Relaxed surfaces of ZrPt3 (Pm-3m)

Miller indices refer to the conventional cell with roughly a = 4.0 Å. A slab's termination, or an adsorbate's site, needn't be the most stable one. Unless it was free, the lattice is the bulk crystal's, which may come from another functional.

A (111) slab (21 Pt and 7 Zr atoms), relaxed in r2SCAN+rVV10:
28
Lattice="5.668 0 0 2.834 4.9086 0 0 0 28.8837" pbc="T T F"
Pt 4.273 2.467 7.513
Pt 7.063 2.467 7.513
Pt 5.668 4.883 7.513
Zr 0 0 7.551
Zr 5.668 3.272 9.688
Pt 1.416 0.817 9.836
Pt 4.252 0.817 9.836
Pt 2.834 3.274 9.836
Zr 2.834 1.636 12.134
Pt 5.668 1.638 12.136
Pt 4.252 4.09 12.136
Pt 7.084 4.09 12.136
Zr 0 0 14.442
Pt 2.834 0 14.442
Pt 1.417 2.454 14.442
Pt 4.251 2.454 14.442
Pt 1.418 0.819 16.748
Pt 4.25 0.819 16.748
Pt 2.834 3.271 16.748
Zr 5.668 3.272 16.75
Pt 5.668 1.635 19.048
Pt 4.25 4.091 19.048
Pt 7.086 4.091 19.048
Zr 2.834 1.636 19.196
Zr 0 0 21.332
Pt 2.834 0.025 21.37
Pt 1.439 2.442 21.37
Pt 4.229 2.442 21.37

A (221) slab (48 Pt and 16 Zr atoms), relaxed in r2SCAN+rVV10:
64
Lattice="5.668 0 0 0 17.004 0 0 0 25.6877" pbc="T T F"
Pt 1.426 1.29 7.633
Pt 4.242 1.29 7.633
Pt 0 15.975 8.246
Zr 0 7.418 8.268
Pt 2.834 7.434 8.264
Zr 2.834 16.088 8.301
Pt 1.43 5.169 8.823
Pt 4.238 5.169 8.823
Pt 1.388 13.715 8.888
Pt 4.28 13.715 8.888
Zr 2.834 2.793 9.404
Pt 0 2.844 9.523
Zr 0 11.404 9.538
Pt 2.834 11.373 9.532
Pt 1.397 9.04 9.981
Pt 4.271 9.04 9.981
Pt 1.412 0.479 10.261
Pt 4.256 0.479 10.261
Zr 2.834 6.578 10.749
Pt 0 6.642 10.807
Zr 0 15.087 10.804
Pt 2.834 15.122 10.923
Pt 1.421 4.246 11.511
Pt 4.247 4.246 11.511
Pt 1.417 12.771 11.55
Pt 4.251 12.771 11.55
Pt 0 10.374 12.097
Zr 2.834 10.373 12.064
Zr 0 1.926 12.187
Pt 2.834 1.898 12.196
Pt 1.415 8.03 12.789
Pt 4.253 8.03 12.789
Pt 1.415 16.531 12.899
Pt 4.253 16.531 12.899
Zr 0 5.631 13.501
Pt 2.834 5.659 13.492
Pt 0 14.188 13.591
Zr 2.834 14.188 13.624
Pt 1.417 11.791 14.138
Pt 4.251 11.791 14.138
Pt 1.421 3.311 14.177
Pt 4.247 3.311 14.177
Pt 2.834 9.439 14.765
Pt 0 0.915 14.881
Zr 2.834 0.979 14.939
Zr 0 9.475 14.884
Pt 1.412 7.079 15.427
Pt 4.256 7.079 15.427
Pt 1.397 15.521 15.706
Pt 4.271 15.521 15.706
Pt 0 4.713 16.165
Zr 0 13.157 16.15
Pt 2.834 13.189 16.156
Zr 2.834 4.765 16.284
Pt 1.388 10.846 16.8
Pt 4.28 10.846 16.8
Pt 1.43 2.388 16.865
Pt 4.238 2.388 16.865
Zr 0 0.139 17.42
Pt 2.834 0.123 17.423
Zr 2.834 8.473 17.387
Pt 0 8.587 17.442
Pt 1.426 6.267 18.055
Pt 4.242 6.267 18.055

A (211) slab (42 Pt and 14 Zr atoms), relaxed in r2SCAN+rVV10:
56
Lattice="5.668 0 0 0 13.8837 0 0 0 26.4534" pbc="T T F"
Pt 1.444 0.131 7.661
Pt 4.224 0.131 7.661
Zr 0 2.282 8.386
Pt 2.834 2.378 8.364
Zr 0 9.251 8.428
Pt 2.834 9.334 8.432
Pt 1.379 11.57 9.135
Pt 4.289 11.57 9.135
Pt 1.389 4.658 9.17
Pt 4.279 4.658 9.17
Zr 2.834 6.979 9.749
Pt 0 6.971 9.831
Zr 2.834 0.05 9.929
Pt 0 13.86 10.009
Pt 1.411 2.326 10.815
Pt 4.257 2.326 10.815
Pt 1.406 9.23 10.787
Pt 4.262 9.23 10.787
Zr 0 4.653 11.52
Pt 2.834 4.643 11.604
Zr 0 11.562 11.552
Pt 2.834 11.552 11.615
Pt 1.428 6.943 12.372
Pt 4.24 6.943 12.372
Pt 1.413 13.865 12.436
Pt 4.255 13.865 12.436
Pt 0 2.314 13.227
Zr 2.834 2.314 13.227
Pt 0 9.256 13.227
Zr 2.834 9.256 13.227
Pt 1.413 4.647 14.018
Pt 4.255 4.647 14.018
Pt 1.428 11.569 14.082
Pt 4.24 11.569 14.082
Pt 2.834 6.96 14.839
Pt 2.834 13.869 14.85
Zr 0 6.95 14.902
Zr 0 13.858 14.933
Pt 1.411 2.302 15.638
Pt 4.257 2.302 15.638
Pt 1.406 9.281 15.667
Pt 4.262 9.281 15.667
Pt 0 4.652 16.445
Zr 2.834 4.578 16.525
Pt 0 11.541 16.622
Zr 2.834 11.532 16.704
Pt 1.379 6.941 17.319
Pt 4.289 6.941 17.319
Pt 1.389 13.854 17.283
Pt 4.279 13.854 17.283
Pt 2.834 9.177 18.022
Zr 0 9.261 18.025
Zr 0 2.346 18.068
Pt 2.834 2.25 18.089
Pt 1.444 4.497 18.793
Pt 4.224 4.497 18.793

A (110) slab (36 Pt and 12 Zr atoms), relaxed in r2SCAN+rVV10:
48
Lattice="5.668 0 0 0 8.0157 0 0 0 32.004" pbc="T T F"
Zr 0 0 7.698
Pt 2.834 0 7.65
Pt 1.425 1.985 8.922
Pt 4.243 1.985 8.922
Pt 1.425 6.031 8.922
Pt 4.243 6.031 8.922
Zr 2.834 0 10.254
Pt 0 4.008 10.278
Zr 2.834 4.008 10.258
Pt 0 0 10.4
Pt 1.416 2.019 11.778
Pt 4.252 2.019 11.778
Pt 1.416 5.996 11.778
Pt 4.252 5.996 11.778
Zr 0 4.008 13.103
Zr 0 0 13.186
Pt 2.834 0 13.18
Pt 2.834 4.008 13.16
Pt 1.419 2.008 14.592
Pt 4.249 2.008 14.592
Pt 1.419 6.008 14.592
Pt 4.249 6.008 14.592
Pt 0 0 16.011
Zr 2.834 0 15.994
Pt 0 4.008 15.993
Zr 2.834 4.008 16.01
Pt 1.419 2 17.412
Pt 4.249 2 17.412
Pt 1.419 6.016 17.412
Pt 4.249 6.016 17.412
Pt 2.834 0 18.844
Zr 0 4.008 18.818
Pt 2.834 4.008 18.823
Zr 0 0 18.901
Pt 1.416 1.989 20.226
Pt 4.252 1.989 20.226
Pt 1.416 6.027 20.226
Pt 4.252 6.027 20.226
Pt 0 4.008 21.604
Pt 0 0 21.726
Zr 2.834 0 21.746
Zr 2.834 4.008 21.75
Pt 1.425 2.023 23.082
Pt 4.243 2.023 23.082
Pt 1.425 5.993 23.082
Pt 4.243 5.993 23.082
Zr 0 4.008 24.306
Pt 2.834 4.008 24.353
